Relaxed crystal structures

NaYTe2 (I41/amd), relaxed in r2SCAN+rVV10:
{"group": "I4_1/amd", "origin": 1, "cell": {"a": 6.206, "c": 12.718}, "sites": [["Y", "4a", 0, 0, 0], ["Na", "4b", 0, 0, 0.5], ["Te", "8e", 0, 0, 0.2402]]}

LiLaTe2 (I41/amd), relaxed in r2SCAN+rVV10:
{"group": "I4_1/amd", "origin": 1, "cell": {"a": 6.37, "c": 12.652}, "sites": [["La", "4a", 0, 0, 0], ["Li", "4b", 0, 0, 0.5], ["Te", "8e", 0, 0, 0.2532]]}

BaCaTe2 (I41/amd), relaxed in r2SCAN+rVV10:
{"group": "I4_1/amd", "origin": 1, "cell": {"a": 6.753, "c": 13.286}, "sites": [["Ba", "4a", 0, 0, 0], ["Ca", "4b", 0, 0, 0.5], ["Te", "8e", 0, 0, 0.2625]]}

BaCaTe2 (P4/nmm), relaxed in r2SCAN+rVV10:
{"group": "P4/nmm", "origin": 2, "cell": {"a": 4.778, "c": 13.299}, "sites": [["Ba", "2c", 0.25, 0.25, 0.1305], ["Ca", "2c", 0.25, 0.25, 0.6197], ["Te", "2c", 0.25, 0.25, 0.3858], ["Te", "2c", 0.25, 0.25, 0.8629]]}

LiYTe2 (P-421m), relaxed in r2SCAN+rVV10:
{"group": "P-42_1m", "cell": {"a": 7.318, "c": 4.458}, "sites": [["Y", "2c", 0, 0.5, 0.7515], ["Li", "2a", 0, 0, 0], ["Te", "4e", 0.2036, 0.7036, 0.2502]]}

LiLuTe2 (P-421m), relaxed in r2SCAN+rVV10:
{"group": "P-42_1m", "cell": {"a": 7.2, "c": 4.374}, "sites": [["Lu", "2c", 0, 0.5, 0.7564], ["Li", "2a", 0, 0, 0], ["Te", "4e", 0.2028, 0.7028, 0.2555]]}

CaMgTe2 (P4/nmm), relaxed in r2SCAN+rVV10:
{"group": "P4/nmm", "origin": 2, "cell": {"a": 4.374, "c": 12.175}, "sites": [["Ca", "2c", 0.25, 0.25, 0.1293], ["Mg", "2c", 0.25, 0.25, 0.6216], ["Te", "2c", 0.25, 0.25, 0.3849], ["Te", "2c", 0.25, 0.25, 0.8661]]}

CaMgTe2 (P4/nmm), relaxed in r2SCAN+rVV10:
{"group": "P4/nmm", "origin": 2, "cell": {"a": 4.371, "c": 24.378}, "sites": [["Ca", "2c", 0.25, 0.25, 0.0662], ["Te", "2c", 0.25, 0.25, 0.198], ["Mg", "2c", 0.25, 0.25, 0.3207], ["Te", "2c", 0.25, 0.25, 0.44], ["Mg", "2c", 0.25, 0.25, 0.5587], ["Te", "2c", 0.25, 0.25, 0.6767], ["Ca", "2c", 0.25, 0.25, 0.8041], ["Te", "2c", 0.25, 0.25, 0.9349]]}
